Relaxed crystal structures

Y2CuSi3 (Pmm2), relaxed in r2SCAN:
{"group": "Pmm2", "cell": {"a": 4.071, "b": 4.016, "c": 6.861}, "sites": [["Y", "1a", 0, 0, 0], ["Y", "1b", 0, 0.5, 0.5061], ["Cu", "1c", 0.5, 0, 0.3311], ["Si", "1c", 0.5, 0, 0.6594], ["Si", "1d", 0.5, 0.5, 0.1797], ["Si", "1d", 0.5, 0.5, 0.8402]]}

CuSi2P3 (Imm2), relaxed in r2SCAN:
{"group": "Imm2", "cell": {"a": 3.682, "b": 11.034, "c": 5.274}, "sites": [["Cu", "2a", 0, 0, 0], ["Si", "4d", 0, 0.3367, 0.0097], ["P", "2b", 0, 0.5, 0.2522], ["P", "4d", 0, 0.1664, 0.2506]]}

CuSi2P3 (Cmc21), no spin, relaxed in r2SCAN:
{"group": "Cmc2_1", "cell": {"a": 11.001, "b": 6.382, "c": 6.105}, "sites": [["Cu", "4a", 0, 0.3282, 0], ["Si", "8b", 0.1635, 0.8322, -0.0122], ["P", "4a", 0, 0.3353, 0.3699], ["P", "8b", 0.1672, 0.8332, 0.3646]]}

Ti2CuBe3 (R-3m), relaxed in r2SCAN:
{"group": "R-3m", "cell": {"a": 4.625, "c": 11.281}, "sites": [["Ti", "6c", 0, 0, 0.3762], ["Cu", "3a", 0, 0, 0], ["Be", "9d", 0.5, 0, 0.5]]}

Ta2CuBe3 (R-3m), relaxed in r2SCAN:
{"group": "R-3m", "cell": {"a": 4.687, "c": 11.283}, "sites": [["Ta", "6c", 0, 0, 0.3762], ["Cu", "3a", 0, 0, 0], ["Be", "9d", 0.5, 0, 0.5]]}

Co2CuBe3 (P-3m1), relaxed in r2SCAN:
{"group": "P-3m1", "cell": {"a": 3.672, "c": 4.483}, "sites": [["Cu", "1a", 0, 0, 0], ["Co", "2d", "1/3", "2/3", 0.3267], ["Be", "1b", 0, 0, 0.5], ["Be", "2d", "1/3", "2/3", 0.8145]]}

Ir2CuBe3 (P-3m1), no spin, relaxed in r2SCAN:
{"group": "P-3m1", "cell": {"a": 3.898, "c": 4.724}, "sites": [["Cu", "1a", 0, 0, 0], ["Ir", "2d", "1/3", "2/3", 0.3222], ["Be", "1b", 0, 0, 0.5], ["Be", "2d", "1/3", "2/3", 0.8242]]}

Ru2CuBe3 (P-3m1), no spin, relaxed in r2SCAN:
{"group": "P-3m1", "cell": {"a": 3.918, "c": 4.607}, "sites": [["Cu", "1a", 0, 0, 0], ["Ru", "2d", "1/3", "2/3", 0.2909], ["Be", "1b", 0, 0, 0.5], ["Be", "2d", "1/3", "2/3", 0.7852]]}

Ir2CuBe3 (P-3m1), relaxed in r2SCAN:
{"group": "P-3m1", "cell": {"a": 3.898, "c": 4.724}, "sites": [["Cu", "1a", 0, 0, 0], ["Ir", "2d", "1/3", "2/3", 0.3222], ["Be", "1b", 0, 0, 0.5], ["Be", "2d", "1/3", "2/3", 0.8243]]}

Co2CuBe3 (P4/mmm), no spin, relaxed in r2SCAN:
{"group": "P4/mmm", "cell": {"a": 2.622, "c": 7.702}, "sites": [["Cu", "1a", 0, 0, 0], ["Co", "2g", 0, 0, 0.3358], ["Be", "1d", 0.5, 0.5, 0.5], ["Be", "2h", 0.5, 0.5, 0.1886]]}

Rh2CuBe3 (P-3m1), relaxed in r2SCAN:
{"group": "P-3m1", "cell": {"a": 3.869, "c": 4.704}, "sites": [["Cu", "1a", 0, 0, 0], ["Rh", "2d", "1/3", "2/3", 0.3164], ["Be", "1b", 0, 0, 0.5], ["Be", "2d", "1/3", "2/3", 0.8165]]}
